Relaxed surfaces of Lu2V2O7 (Fd-3m)

Miller indices refer to the conventional cell with roughly a = 9.9 Å. A slab's termination, or an adsorbate's site, needn't be the most stable one. Unless it was free, the lattice is the bulk crystal's, which may come from another functional.

A (110) slab with H2O added as an adsorbate (2 H, 12 Lu, 43 O and 12 V atoms, net moment 12 μB), relaxed in r2SCAN+U with the first 16 atoms held:
69
Lattice="7.0034 0 0 0 9.9044 0 0 0 26.3447" pbc="T T F"
O 0.263 8.364 6.285
O 3.281 8.436 6.36
V 1.771 7.594 6.698
Lu 5.252 7.143 6.831
O 0.272 5.915 6.964
O 3.209 5.956 6.966
O 5.251 1.508 8.445
O 5.273 8.561 8.351
Lu 3.537 0.061 8.539
O 1.756 1.149 8.451
O 1.754 4.167 8.505
V 0.107 5.033 8.472
V 3.38 5.033 8.472
O 5.247 5.755 8.495
O 1.731 8.172 8.453
Lu 6.973 0.075 8.572
O 3.85 3.63 9.635
O 6.701 3.662 9.774
O 0.321 6.171 9.896
O 3.16 6.166 9.91
V 5.275 2.434 10.04
Lu 1.786 2.548 10.011
Lu 5.251 7.354 10.15
V 1.754 7.464 10.171
O 3.235 8.64 10.446
O 3.744 1.237 10.482
O 6.764 1.232 10.471
O 0.295 8.636 10.475
O 5.222 3.206 11.844
V 0.056 0.063 11.94
V 3.528 0.076 11.897
O 1.77 3.622 11.93
Lu 6.897 4.67 11.914
O 5.269 6.1 11.888
O 5.263 9.115 11.888
O 1.753 0.726 11.994
O 1.712 6.559 12.002
Lu 3.59 4.741 12.091
O 0.302 8.608 13.341
O 3.209 8.621 13.302
O 3.81 1.181 13.396
O 6.679 1.155 13.412
V 1.795 7.422 13.536
Lu 5.24 7.563 13.463
Lu 1.768 2.45 13.861
V 5.254 2.278 14.023
O 3.817 3.623 14.048
O 6.736 3.586 14.032
O 0.109 6.155 14.013
O 3.367 6.159 13.964
V 0.067 5.018 15.32
O 1.766 8.141 15.318
O 1.73 1.059 15.423
V 3.445 5.041 15.43
O 5.228 8.388 15.429
Lu 0.038 9.72 15.359
Lu 3.465 9.772 15.361
O 5.244 1.403 15.531
O 1.794 4.228 15.457
O 5.212 5.098 15.891
O 0.369 6.064 16.821
O 3.111 6.317 16.816
V 1.688 7.539 17.043
Lu 5.399 7.068 17.148
O 0.25 8.527 17.355
O 3.063 8.936 17.394
H 3.615 8.755 18.193
O 4.806 7.735 19.015
H 5.351 8.181 19.666

A (110) slab with H2O added as an adsorbate (2 H, 12 Lu, 43 O and 12 V atoms, net moment 12 μB), relaxed in r2SCAN+U with the first 16 atoms held:
69
Lattice="7.0034 0 0 0 9.9044 0 0 0 26.3447" pbc="T T F"
O 0.263 8.364 6.285
O 3.281 8.436 6.36
V 1.771 7.594 6.698
Lu 5.252 7.143 6.831
O 0.272 5.915 6.964
O 3.209 5.956 6.966
O 5.251 1.508 8.445
O 5.273 8.561 8.351
Lu 3.537 0.061 8.539
O 1.756 1.149 8.451
O 1.754 4.167 8.505
V 0.107 5.033 8.472
V 3.38 5.033 8.472
O 5.247 5.755 8.495
O 1.731 8.172 8.453
Lu 6.973 0.075 8.572
O 3.844 3.678 9.75
O 6.689 3.671 9.788
O 0.324 6.168 9.893
O 3.16 6.168 9.908
V 5.251 2.411 10.036
Lu 1.786 2.527 10.025
Lu 5.248 7.358 10.153
V 1.747 7.481 10.175
O 3.757 1.258 10.45
O 3.217 8.635 10.426
O 6.749 1.235 10.47
O 0.267 8.63 10.474
V 3.424 0.079 11.908
O 1.755 0.601 11.872
O 5.258 3.197 11.912
Lu 6.916 4.68 11.894
O 5.273 6.096 11.89
O 5.201 9.105 11.881
V 6.941 0.053 11.956
O 1.769 3.588 11.961
Lu 3.612 4.706 12.009
O 1.684 6.563 12.001
O 6.695 1.174 13.322
O 0.26 8.601 13.34
O 3.19 8.637 13.333
O 3.759 1.232 13.39
V 1.778 7.429 13.537
Lu 5.203 7.556 13.473
V 5.226 2.331 13.962
Lu 1.797 2.558 13.959
O 0.112 6.17 14.038
O 3.345 6.173 13.956
O 6.746 3.597 14.09
O 3.828 3.663 14.067
V 0.059 5.048 15.344
O 1.746 8.154 15.321
Lu 3.463 9.802 15.34
O 1.707 1.073 15.419
V 3.448 5.094 15.439
O 5.208 8.4 15.433
Lu 0.028 9.715 15.361
O 5.275 1.399 15.452
O 1.807 4.261 15.489
O 5.206 5.153 15.907
O 3.098 6.357 16.817
O 0.364 6.074 16.866
V 1.679 7.563 17.048
Lu 5.406 7.104 17.175
O 0.224 8.555 17.344
O 3.041 8.977 17.386
H 3.568 8.79 18.195
O 4.729 7.673 19.037
H 5.14 7.972 19.846

A (110) slab (12 Lu, 42 O and 12 V atoms, net moment 12 μB), relaxed in r2SCAN+U with the first 16 atoms held:
66
Lattice="7.0034 0 0 0 9.9044 0 0 0 26.3447" pbc="T T F"
O 0.263 8.364 6.285
O 3.281 8.436 6.36
V 1.771 7.594 6.698
Lu 5.252 7.143 6.831
O 0.272 5.915 6.964
O 3.209 5.956 6.966
O 5.251 1.508 8.445
O 5.273 8.561 8.351
Lu 3.537 0.061 8.539
O 1.756 1.149 8.451
O 1.754 4.167 8.505
V 0.107 5.033 8.472
V 3.38 5.033 8.472
O 5.247 5.755 8.495
O 1.731 8.172 8.453
Lu 6.973 0.075 8.572
O 3.833 3.681 9.797
O 6.684 3.673 9.788
O 0.321 6.188 9.869
O 3.167 6.171 9.892
V 5.252 2.408 10.041
Lu 1.759 2.527 10.032
Lu 5.257 7.352 10.145
V 1.754 7.478 10.165
O 3.228 8.633 10.422
O 6.747 1.237 10.48
O 3.765 1.252 10.464
O 0.262 8.646 10.467
V 3.42 0.056 11.914
O 1.755 0.576 11.871
O 5.294 3.181 11.947
O 5.261 6.068 11.868
O 1.677 6.582 11.937
O 5.213 9.088 11.9
V 6.935 0.034 11.952
O 1.754 3.567 11.992
Lu 3.624 4.653 11.976
Lu 6.933 4.701 11.986
O 0.256 8.604 13.344
O 3.198 8.61 13.335
O 3.748 1.211 13.41
O 6.748 1.189 13.352
V 1.747 7.387 13.508
Lu 5.225 7.481 13.468
O 3.269 6.15 13.889
V 5.229 2.319 13.966
Lu 1.786 2.534 13.988
O 0.187 6.159 13.967
O 3.832 3.645 14.061
O 6.711 3.609 14.203
O 1.759 8.14 15.321
Lu 0.049 9.718 15.329
Lu 3.468 9.774 15.304
V 0.088 5.072 15.415
V 3.399 5.108 15.377
O 5.241 8.411 15.385
O 1.736 1.056 15.481
O 5.28 1.366 15.454
O 1.83 4.21 15.501
O 5.186 5.476 15.635
O 0.27 5.999 16.883
O 3.103 6.206 16.885
Lu 5.198 7.171 17.026
V 1.816 7.691 17.082
O 0.229 8.489 17.381
O 3.295 8.664 17.375

A (110) slab with NH3 added as an adsorbate (3 H, 12 Lu, 1 N, 42 O and 12 V atoms, net moment 12 μB), relaxed in r2SCAN+U with the first 16 atoms held:
70
Lattice="7.0034 0 0 0 9.9044 0 0 0 26.3447" pbc="T T F"
O 0.263 8.364 6.285
O 3.281 8.436 6.36
V 1.771 7.594 6.698
Lu 5.252 7.143 6.831
O 0.272 5.915 6.964
O 3.209 5.956 6.966
O 5.251 1.508 8.445
O 5.273 8.561 8.351
Lu 3.537 0.061 8.539
O 1.756 1.149 8.451
O 1.754 4.167 8.505
V 0.107 5.033 8.472
V 3.38 5.033 8.472
O 5.247 5.755 8.495
O 1.731 8.172 8.453
Lu 6.973 0.075 8.572
O 3.833 3.654 9.713
O 6.686 3.664 9.782
O 0.325 6.175 9.894
O 3.173 6.196 9.856
V 5.261 2.429 10.048
Lu 1.775 2.545 10.019
Lu 5.238 7.34 10.14
V 1.753 7.463 10.162
O 3.241 8.644 10.439
O 3.74 1.23 10.494
O 6.755 1.236 10.475
O 0.29 8.639 10.468
V 0.065 0.048 11.927
V 3.536 0.039 11.914
O 5.208 3.176 11.891
O 5.24 6.068 11.866
O 1.826 6.556 11.944
O 5.266 9.1 11.901
O 1.745 0.686 11.988
O 1.761 3.591 11.965
Lu 6.886 4.654 11.967
Lu 3.585 4.697 12.1
O 0.295 8.59 13.326
O 3.207 8.605 13.313
O 3.781 1.17 13.415
O 6.702 1.159 13.429
Lu 5.259 7.508 13.449
V 1.744 7.365 13.507
Lu 1.726 2.419 13.892
O 0.202 6.134 13.903
V 5.253 2.261 14.021
O 6.688 3.603 14.01
O 3.343 6.144 13.982
O 3.81 3.597 14.161
V 0.112 5.006 15.334
O 1.747 8.117 15.308
Lu 0.011 9.731 15.337
Lu 3.434 9.697 15.333
V 3.42 5.034 15.437
O 5.221 8.368 15.393
O 1.736 1.028 15.471
O 5.235 1.362 15.527
O 1.7 4.152 15.467
O 5.354 5.274 15.729
O 3.248 6.03 16.849
O 0.456 6.148 16.873
Lu 5.449 7.067 17.04
V 1.672 7.655 17.058
O 0.153 8.628 17.348
O 3.127 8.564 17.451
H 4.138 8.05 19.148
N 4.96 7.476 19.363
H 5.663 8.071 19.785
H 4.692 6.765 20.032

A (110) slab with NH3 added as an adsorbate (3 H, 12 Lu, 1 N, 42 O and 12 V atoms, net moment 12 μB), relaxed in r2SCAN+U with the first 16 atoms held:
70
Lattice="7.0034 0 0 0 9.9044 0 0 0 26.3447" pbc="T T F"
O 0.263 8.364 6.285
O 3.281 8.436 6.36
V 1.771 7.594 6.698
Lu 5.252 7.143 6.831
O 0.272 5.915 6.964
O 3.209 5.956 6.966
O 5.251 1.508 8.445
O 5.273 8.561 8.351
Lu 3.537 0.061 8.539
O 1.756 1.149 8.451
O 1.754 4.167 8.505
V 0.107 5.033 8.472
V 3.38 5.033 8.472
O 5.247 5.755 8.495
O 1.731 8.172 8.453
Lu 6.973 0.075 8.572
O 3.831 3.683 9.797
O 6.676 3.683 9.796
O 0.325 6.166 9.901
O 3.16 6.179 9.882
V 5.256 2.412 10.031
Lu 1.765 2.514 10.042
Lu 5.23 7.349 10.135
V 1.75 7.489 10.186
O 6.746 1.258 10.449
O 0.289 8.638 10.44
O 3.758 1.248 10.459
O 3.235 8.636 10.455
O 1.75 0.628 11.842
V 0.084 0.085 11.917
O 5.263 3.185 11.945
Lu 6.919 4.702 11.909
O 5.246 6.08 11.867
O 5.294 9.127 11.858
V 3.567 0.088 11.951
O 1.748 3.58 11.985
Lu 3.612 4.656 12.006
O 1.731 6.575 12.004
O 3.791 1.198 13.322
O 0.31 8.646 13.321
O 3.254 8.617 13.319
O 6.763 1.225 13.412
Lu 5.276 7.56 13.408
V 1.772 7.46 13.546
V 5.285 2.34 13.97
Lu 1.713 2.568 14.001
O 0.131 6.203 13.983
O 3.369 6.178 13.978
O 3.773 3.62 14.104
O 6.702 3.646 14.118
O 1.761 8.117 15.321
Lu 0.058 9.757 15.31
O 5.227 1.375 15.449
V 0.064 5.14 15.373
V 3.402 5.101 15.373
O 5.291 8.392 15.355
Lu 3.469 9.713 15.391
O 1.778 1.062 15.467
O 1.728 4.261 15.522
O 5.235 5.318 15.849
O 0.305 6.216 16.876
O 3.128 6.166 16.873
Lu 5.191 7.162 17.005
V 1.72 7.67 17.162
O 3.35 8.633 17.34
O 0.275 8.68 17.384
H 2.067 6.105 19.315
N 1.868 7.098 19.275
H 2.638 7.618 19.681
H 1.033 7.294 19.812

A (110) slab with NH3 added as an adsorbate (3 H, 12 Lu, 1 N, 42 O and 12 V atoms, net moment 12 μB), relaxed in r2SCAN+U with the first 16 atoms held:
70
Lattice="7.0034 0 0 0 9.9044 0 0 0 26.3447" pbc="T T F"
O 0.263 8.364 6.285
O 3.281 8.436 6.36
V 1.771 7.594 6.698
Lu 5.252 7.143 6.831
O 0.272 5.915 6.964
O 3.209 5.956 6.966
O 5.251 1.508 8.445
O 5.273 8.561 8.351
Lu 3.537 0.061 8.539
O 1.756 1.149 8.451
O 1.754 4.167 8.505
V 0.107 5.033 8.472
V 3.38 5.033 8.472
O 5.247 5.755 8.495
O 1.731 8.172 8.453
Lu 6.973 0.075 8.572
O 3.837 3.688 9.845
O 6.664 3.686 9.759
O 3.184 6.227 9.819
O 0.266 6.201 9.884
V 5.253 2.403 10.03
Lu 1.762 2.52 10.06
Lu 5.183 7.377 10.154
V 1.735 7.482 10.2
O 3.243 8.686 10.426
O 3.759 1.27 10.524
O 6.75 1.263 10.495
O 0.275 8.679 10.453
Lu 0.009 4.93 11.747
O 1.746 6.591 11.835
O 5.207 6.114 11.884
O 5.266 9.091 11.91
V 3.659 9.866 11.926
V 0.162 0.039 11.957
O 1.789 0.605 11.974
O 5.344 3.273 11.998
O 1.685 3.604 12.001
Lu 3.562 4.718 12.061
O 0.297 8.564 13.341
O 3.903 1.202 13.414
O 3.241 8.629 13.376
O 6.71 1.179 13.456
V 1.82 7.334 13.599
Lu 5.258 7.352 13.629
V 5.252 2.424 13.718
O 0.296 6.057 13.856
O 3.133 6.145 13.927
Lu 1.666 2.615 14.043
O 3.758 3.69 14.034
O 6.572 3.517 14.469
Lu 0.041 9.81 15.302
Lu 3.462 9.797 15.332
V 0.089 5.091 15.41
O 5.238 5.797 15.35
O 1.725 8.198 15.351
O 5.272 8.524 15.412
O 1.762 1.11 15.489
O 1.74 4.192 15.531
V 3.49 4.917 15.611
O 5.211 1.35 15.671
H 4.959 2.142 16.23
O 3.127 6.192 16.824
N 4.185 3.589 16.878
O 0.224 6.002 16.908
Lu 5.241 7.213 16.99
V 1.782 7.7 17.103
H 3.448 3.171 17.439
O 3.266 8.633 17.408
H 4.913 3.898 17.515
O 0.239 8.488 17.457

A (110) slab with NH3 added as an adsorbate (3 H, 12 Lu, 1 N, 42 O and 12 V atoms, net moment 12 μB), relaxed in r2SCAN+U with the first 16 atoms held:
70
Lattice="7.0034 0 0 0 9.9044 0 0 0 26.3447" pbc="T T F"
O 0.263 8.364 6.285
O 3.281 8.436 6.36
V 1.771 7.594 6.698
Lu 5.252 7.143 6.831
O 0.272 5.915 6.964
O 3.209 5.956 6.966
O 5.251 1.508 8.445
O 5.273 8.561 8.351
Lu 3.537 0.061 8.539
O 1.756 1.149 8.451
O 1.754 4.167 8.505
V 0.107 5.033 8.472
V 3.38 5.033 8.472
O 5.247 5.755 8.495
O 1.731 8.172 8.453
Lu 6.973 0.075 8.572
O 3.846 3.668 9.747
O 6.686 3.69 9.787
O 0.295 6.186 9.877
O 3.195 6.156 9.942
V 5.264 2.41 10.024
Lu 1.797 2.514 10.034
Lu 5.254 7.385 10.167
V 1.774 7.478 10.225
O 0.263 8.674 10.434
O 3.249 8.651 10.436
O 3.784 1.257 10.488
O 6.763 1.276 10.453
O 1.794 0.594 11.845
Lu 6.97 4.799 11.754
V 3.644 0.023 11.941
V 0.151 0.069 11.888
O 5.278 3.256 11.927
O 1.764 3.635 11.948
O 5.298 6.147 11.938
O 1.58 6.668 11.916
O 5.27 9.137 11.898
Lu 3.61 4.77 11.97
O 3.769 1.277 13.329
O 0.308 8.697 13.335
O 6.811 1.319 13.358
O 3.279 8.657 13.411
V 1.811 7.441 13.635
Lu 5.334 7.473 13.629
V 5.261 2.421 13.835
O 3.097 6.137 13.837
Lu 1.744 2.679 13.957
O 3.815 3.713 14.055
O 6.675 3.739 14.143
O 0.309 6.382 14.211
Lu 0.085 0.054 15.145
O 5.099 5.916 15.272
Lu 3.52 9.901 15.318
O 5.273 1.537 15.406
V 3.399 5.041 15.423
V 6.925 5.082 15.435
O 1.788 8.376 15.401
O 1.806 1.25 15.493
O 1.758 4.387 15.475
O 5.38 8.639 15.457
H 4.457 2.832 16.607
O 3.119 6.31 16.938
N 4.14 3.732 16.978
Lu 5.252 7.266 17.028
O 6.664 5.37 17.086
V 2.018 7.797 17.138
O 3.456 8.846 17.398
H 4.938 4.145 17.461
H 3.394 3.576 17.647
O 0.353 8.039 17.618
